Relaxed crystal structures

CdGa4Sb4Se (R3m), relaxed in r2SCAN+rVV10:
{"group": "R3m", "cell": {"a": 4.312, "c": 53.007}, "sites": [["Cd", "3a", 0, 0, 0], ["Ga", "3a", 0, 0, 0.1981], ["Ga", "3a", 0, 0, 0.3986], ["Ga", "3a", 0, 0, 0.5979], ["Ga", "3a", 0, 0, 0.7982], ["Sb", "3a", 0, 0, 0.1481], ["Sb", "3a", 0, 0, 0.5479], ["Sb", "3a", 0, 0, 0.7481], ["Sb", "3a", 0, 0, 0.9478], ["Se", "3a", 0, 0, 0.3526]]}

AgGaSe2 (I-42d), relaxed in r2SCAN+rVV10:
{"group": "I-42d", "cell": {"a": 5.988, "c": 10.92}, "sites": [["Ag", "4a", 0, 0, 0], ["Ga", "4b", 0, 0, 0.5], ["Se", "8d", 0.2813, 0.25, 0.125]]}

CuGaTeS (Cc), relaxed in r2SCAN+rVV10:
{"group": "Cc", "cell": {"a": 7.984, "b": 7.985, "c": 6.824, "beta": 124.9}, "sites": [["Cu", "4a", 0, 0.1519, 0], ["Ga", "4a", 0.0437, 0.3917, 0.4996], ["Te", "4a", 0.1456, 0.1185, 0.7503], ["S", "4a", 0.1529, 0.375, 0.2495]]}

ZnGa4As4S (R3m), relaxed in r2SCAN+rVV10:
{"group": "R3m", "cell": {"a": 3.962, "c": 48.437}, "sites": [["Zn", "3a", 0, 0, 0], ["Ga", "3a", 0, 0, 0.1994], ["Ga", "3a", 0, 0, 0.3977], ["Ga", "3a", 0, 0, 0.6002], ["Ga", "3a", 0, 0, 0.7984], ["As", "3a", 0, 0, 0.1486], ["As", "3a", 0, 0, 0.5495], ["As", "3a", 0, 0, 0.7477], ["As", "3a", 0, 0, 0.9504], ["S", "3a", 0, 0, 0.35]]}

Ga2SbAs (I-42d), relaxed in r2SCAN+rVV10:
{"group": "I-42d", "cell": {"a": 5.879, "c": 11.717}, "sites": [["Ga", "8d", 0.2251, 0.25, 0.125], ["As", "4a", 0, 0, 0], ["Sb", "4b", 0, 0, 0.5]]}

CuGaTeS (I212121), relaxed in r2SCAN+rVV10:
{"group": "I2_12_12_1", "cell": {"a": 5.687, "b": 5.626, "c": 11.212}, "sites": [["Cu", "4c", 0, 0.25, 0.1514], ["Ga", "4c", 0, 0.25, 0.6356], ["S", "4a", 0.7424, 0, 0.25], ["Te", "4b", 0.25, 0.0206, 0]]}
